Relaxed structures: P-3m1 Ta2C(10-10) on Cmcm SrSn(010)

3 cells of Ta2C(10-10) on 2 of SrSn(010), with [0001] along [100]; the film is strained by +2.8% and −3.3% in the plane and +0.2% along its normal. The learned potential PET-MAD placed the film on the substrate, for up to three pairs of terminations. DFT then relaxed up to 6 Å on each side of the interface, with the rest of the substrate held and the rest of the film rigid, and the same atoms of each slab alone.

The interface (15 C, 8 Sn, 8 Sr and 30 Ta atoms), relaxed in r2SCAN+rVV10:
61
Lattice="0 5.0708 0 -8.9991 0 0 0 0 38.4" pbc="T T F"
Sr -7.873 2.539 7.524
Sr -3.373 2.539 7.524
Sn -5.625 0.001 8.035
Sn -1.125 0.001 8.035
Sn -7.873 0.001 9.992
Sn -3.374 0.001 9.992
Sr -5.625 2.537 10.7
Sr -1.126 2.537 10.7
Sr -7.869 5.053 13.434
Sr -3.369 5.055 13.478
Sn -5.565 2.512 14.083
Sn -1.172 2.512 14.084
Sn -7.867 2.528 15.92
Sn -3.368 2.547 16.134
Sr -5.777 0.004 16.792
Sr -0.958 0.004 16.792
Ta -7.864 2.696 18.726
Ta -4.815 2.677 18.807
Ta -1.913 2.676 18.808
C -6.348 3.989 19.409
C -0.38 3.988 19.409
C -3.364 4.005 19.482
Ta -7.863 0.202 20.27
Ta -4.871 0.217 20.313
Ta -1.856 0.216 20.313
Ta -6.366 2.771 21.364
Ta -3.364 2.769 21.39
Ta -0.361 2.77 21.364
C -7.863 4.117 22.172
C -4.868 4.112 22.189
C -1.86 4.112 22.189
Ta -6.368 0.33 23.067
Ta -3.364 0.33 23.074
Ta -0.359 0.33 23.067
Ta -7.863 2.86 24.019
Ta -4.864 2.86 24.019
Ta -1.864 2.86 24.019
C -6.363 4.148 24.918
C -3.364 4.148 24.918
C -0.364 4.148 24.918
Ta -7.863 0.364 25.816
Ta -4.863 0.364 25.816
Ta -1.864 0.364 25.816
Ta -6.365 2.872 26.74
Ta -3.365 2.872 26.74
Ta -0.366 2.872 26.74
C -7.864 4.153 27.635
C -4.864 4.153 27.635
C -1.865 4.153 27.635
Ta -6.365 0.441 28.442
Ta -3.365 0.441 28.442
Ta -0.365 0.441 28.442
Ta -7.864 2.977 29.474
Ta -4.864 2.977 29.474
Ta -1.865 2.977 29.474
C -6.362 4.25 30.382
C -3.363 4.25 30.382
C -0.363 4.25 30.382
Ta -7.861 0.489 30.938
Ta -4.861 0.489 30.938
Ta -1.861 0.489 30.938

The strained slab of P-3m1 Ta2C(10-10) alone (15 C and 30 Ta atoms), relaxed in r2SCAN+rVV10:
45
Lattice="0 5.0708 0 -8.9991 0 0 0 0 25.6" pbc="T T F"
Ta -7.865 2.657 6.719
Ta -4.865 2.657 6.719
Ta -1.865 2.657 6.719
C -6.365 3.978 7.306
C -3.365 3.978 7.306
C -0.366 3.978 7.306
Ta -7.865 0.166 8.202
Ta -4.865 0.166 8.202
Ta -1.865 0.166 8.202
Ta -6.365 2.729 9.248
Ta -3.365 2.729 9.248
Ta -0.366 2.729 9.248
C -7.865 4.079 10.078
C -4.865 4.079 10.078
C -1.865 4.079 10.078
Ta -6.365 0.294 10.956
Ta -3.365 0.294 10.956
Ta -0.366 0.294 10.956
Ta -7.865 2.821 11.9
Ta -4.865 2.821 11.9
Ta -1.865 2.821 11.9
C -6.365 4.109 12.799
C -3.365 4.109 12.799
C -0.366 4.109 12.799
Ta -7.865 0.325 13.697
Ta -4.865 0.325 13.697
Ta -1.865 0.325 13.697
Ta -6.367 2.832 14.621
Ta -3.367 2.832 14.621
Ta -0.367 2.832 14.621
C -7.866 4.114 15.516
C -4.866 4.114 15.516
C -1.866 4.114 15.516
Ta -6.367 0.402 16.323
Ta -3.367 0.402 16.323
Ta -0.367 0.402 16.323
Ta -7.866 2.938 17.355
Ta -4.866 2.938 17.355
Ta -1.866 2.938 17.355
C -6.364 4.211 18.263
C -3.364 4.211 18.263
C -0.364 4.211 18.263
Ta -7.862 0.45 18.818
Ta -4.863 0.45 18.818
Ta -1.863 0.45 18.818

The interface (15 C, 8 Sn, 8 Sr and 30 Ta atoms), relaxed in r2SCAN+rVV10:
61
Lattice="0 5.0708 0 -8.9991 0 0 0 0 38.4" pbc="T T F"
Sr -7.873 2.539 7.334
Sr -3.373 2.539 7.334
Sn -5.625 0.001 7.845
Sn -1.125 0.001 7.845
Sn -7.873 0.001 9.801
Sn -3.374 0.001 9.801
Sr -5.625 2.537 10.509
Sr -1.126 2.537 10.509
Sr -7.862 0.011 13.251
Sr -3.382 0.014 13.252
Sn -5.657 2.55 13.868
Sn -1.088 2.548 13.954
Sn -3.389 2.587 15.833
Sn -7.863 2.598 15.953
Sr -1.192 0.045 16.448
Sr -5.572 0.054 16.45
Ta -6.809 2.55 18.747
Ta -3.727 2.557 18.727
Ta -0.755 2.559 18.807
Ta -8.261 4.989 19.655
Ta -5.267 4.975 19.691
Ta -2.26 4.986 19.671
C -6.764 1.265 20.496
C -3.764 1.266 20.489
C -0.76 1.261 20.513
Ta -8.257 2.574 21.41
Ta -5.259 2.566 21.396
Ta -2.271 2.57 21.409
Ta -6.764 0.035 22.333
Ta -3.763 0.033 22.335
Ta -0.761 0.036 22.335
C -8.261 1.33 23.222
C -5.262 1.331 23.218
C -2.263 1.329 23.222
Ta -6.762 2.624 24.119
Ta -3.762 2.624 24.119
Ta -0.762 2.624 24.119
Ta -8.262 0.049 25.013
Ta -5.262 0.049 25.013
Ta -2.262 0.049 25.013
C -6.762 1.337 25.912
C -3.762 1.337 25.912
C -0.762 1.337 25.912
Ta -8.263 2.637 26.812
Ta -5.263 2.637 26.812
Ta -2.263 2.637 26.812
Ta -6.764 0.05 27.665
Ta -3.764 0.05 27.665
Ta -0.765 0.05 27.665
C -8.263 1.353 28.603
C -5.263 1.353 28.603
C -2.263 1.353 28.603
Ta -6.763 2.608 29.562
Ta -3.764 2.608 29.562
Ta -0.764 2.608 29.562
Ta -8.263 0.142 30.383
Ta -5.263 0.142 30.383
Ta -2.264 0.142 30.383
C -6.763 1.264 31.117
C -3.763 1.264 31.117
C -0.764 1.264 31.117

The strained slab of P-3m1 Ta2C(10-10) alone (15 C and 30 Ta atoms), relaxed in r2SCAN+rVV10:
45
Lattice="0 5.0708 0 -8.9991 0 0 0 0 25.6" pbc="T T F"
Ta -6.757 2.586 6.639
Ta -3.758 2.586 6.639
Ta -0.759 2.586 6.639
Ta -8.257 5.003 7.468
Ta -5.258 5.003 7.468
Ta -2.258 5.003 7.468
C -6.758 1.275 8.321
C -3.758 1.275 8.321
C -0.758 1.275 8.321
Ta -8.258 2.587 9.234
Ta -5.258 2.587 9.234
Ta -2.258 2.587 9.235
Ta -6.758 0.053 10.144
Ta -3.758 0.053 10.144
Ta -0.758 0.053 10.144
C -8.258 1.34 11.046
C -5.258 1.34 11.046
C -2.258 1.34 11.046
Ta -6.758 2.636 11.941
Ta -3.758 2.636 11.941
Ta -0.758 2.636 11.941
Ta -8.258 0.061 12.836
Ta -5.258 0.061 12.836
Ta -2.258 0.061 12.836
C -6.758 1.348 13.734
C -3.758 1.348 13.734
C -0.758 1.348 13.734
Ta -8.259 2.648 14.635
Ta -5.259 2.648 14.635
Ta -2.259 2.648 14.635
Ta -6.76 0.062 15.487
Ta -3.76 0.062 15.487
Ta -0.761 0.062 15.487
C -8.259 1.364 16.426
C -5.259 1.364 16.426
C -2.259 1.364 16.426
Ta -6.759 2.619 17.385
Ta -3.76 2.619 17.385
Ta -0.76 2.619 17.385
Ta -8.259 0.154 18.205
Ta -5.259 0.154 18.205
Ta -2.26 0.154 18.205
C -6.759 1.275 18.94
C -3.759 1.275 18.94
C -0.76 1.275 18.94

The interface (15 C, 8 Sn, 8 Sr and 30 Ta atoms), relaxed in r2SCAN+rVV10:
61
Lattice="0 5.0708 0 -8.9991 0 0 0 0 36" pbc="T T F"
Sr -7.873 2.539 6.51
Sr -3.373 2.539 6.51
Sn -5.625 0.001 7.02
Sn -1.125 0.001 7.02
Sn -7.873 0.001 8.977
Sn -3.374 0.001 8.977
Sr -5.625 2.537 9.685
Sr -1.126 2.537 9.685
Sr -7.863 0.012 12.414
Sr -3.38 0.012 12.411
Sn -1.121 2.46 12.989
Sn -5.621 2.541 13.123
Sn -7.871 2.658 15.033
Sn -3.369 2.66 15.032
Sr -1.128 0.041 15.542
Sr -5.614 0.175 15.658
C -7.087 1.772 17.12
C -4.108 1.763 17.116
C -1.096 1.896 17.245
Ta -5.596 2.897 18.02
Ta -8.576 2.992 17.995
Ta -2.619 2.986 17.994
Ta -4.078 0.447 18.806
Ta -7.116 0.451 18.807
Ta -1.096 0.512 18.83
C -8.591 1.744 19.761
C -5.597 1.692 19.754
C -2.603 1.742 19.76
Ta -7.09 3.042 20.666
Ta -4.103 3.041 20.666
Ta -1.098 3.058 20.669
Ta -8.594 0.494 21.569
Ta -5.597 0.486 21.566
Ta -2.599 0.494 21.568
C -7.097 1.786 22.466
C -4.097 1.786 22.466
C -1.097 1.786 22.466
Ta -8.596 3.074 23.364
Ta -5.597 3.074 23.364
Ta -2.597 3.074 23.364
Ta -7.097 0.499 24.259
Ta -4.097 0.499 24.259
Ta -1.097 0.499 24.259
C -8.595 1.798 25.16
C -5.595 1.798 25.16
C -2.595 1.798 25.16
Ta -7.095 3.091 26.027
Ta -4.096 3.091 26.027
Ta -1.096 3.091 26.027
Ta -8.596 0.549 26.978
Ta -5.597 0.549 26.978
Ta -2.597 0.549 26.978
C -7.097 1.87 27.849
C -4.097 1.87 27.849
C -1.097 1.87 27.849
Ta -8.597 3.194 28.709
Ta -5.597 3.194 28.709
Ta -2.597 3.194 28.709
Ta -7.099 0.577 29.546
Ta -4.099 0.577 29.546
Ta -1.099 0.577 29.546

The strained slab of P-3m1 Ta2C(10-10) alone (15 C and 30 Ta atoms), relaxed in r2SCAN+rVV10:
45
Lattice="0 5.0708 0 -8.9991 0 0 0 0 25.6" pbc="T T F"
C -7.094 1.733 6.63
C -4.095 1.733 6.63
C -1.095 1.733 6.63
Ta -8.594 2.879 7.343
Ta -5.594 2.879 7.343
Ta -2.595 2.879 7.343
Ta -7.094 0.444 8.211
Ta -4.095 0.444 8.211
Ta -1.095 0.443 8.211
C -8.594 1.686 9.157
C -5.594 1.686 9.157
C -2.595 1.686 9.157
Ta -7.094 2.998 10.062
Ta -4.095 2.998 10.062
Ta -1.095 2.998 10.062
Ta -8.594 0.445 10.968
Ta -5.595 0.445 10.968
Ta -2.595 0.445 10.968
C -7.094 1.746 11.865
C -4.095 1.746 11.865
C -1.095 1.746 11.865
Ta -8.594 3.033 12.764
Ta -5.594 3.033 12.764
Ta -2.595 3.033 12.764
Ta -7.094 0.458 13.658
Ta -4.095 0.458 13.658
Ta -1.095 0.458 13.658
C -8.593 1.758 14.559
C -5.593 1.758 14.559
C -2.593 1.758 14.559
Ta -7.093 3.051 15.427
Ta -4.093 3.051 15.427
Ta -1.094 3.051 15.427
Ta -8.594 0.508 16.377
Ta -5.594 0.508 16.377
Ta -2.595 0.508 16.377
C -7.095 1.829 17.248
C -4.095 1.829 17.248
C -1.095 1.829 17.248
Ta -8.594 3.154 18.108
Ta -5.595 3.154 18.108
Ta -2.595 3.154 18.108
Ta -7.097 0.536 18.945
Ta -4.097 0.536 18.945
Ta -1.097 0.536 18.945
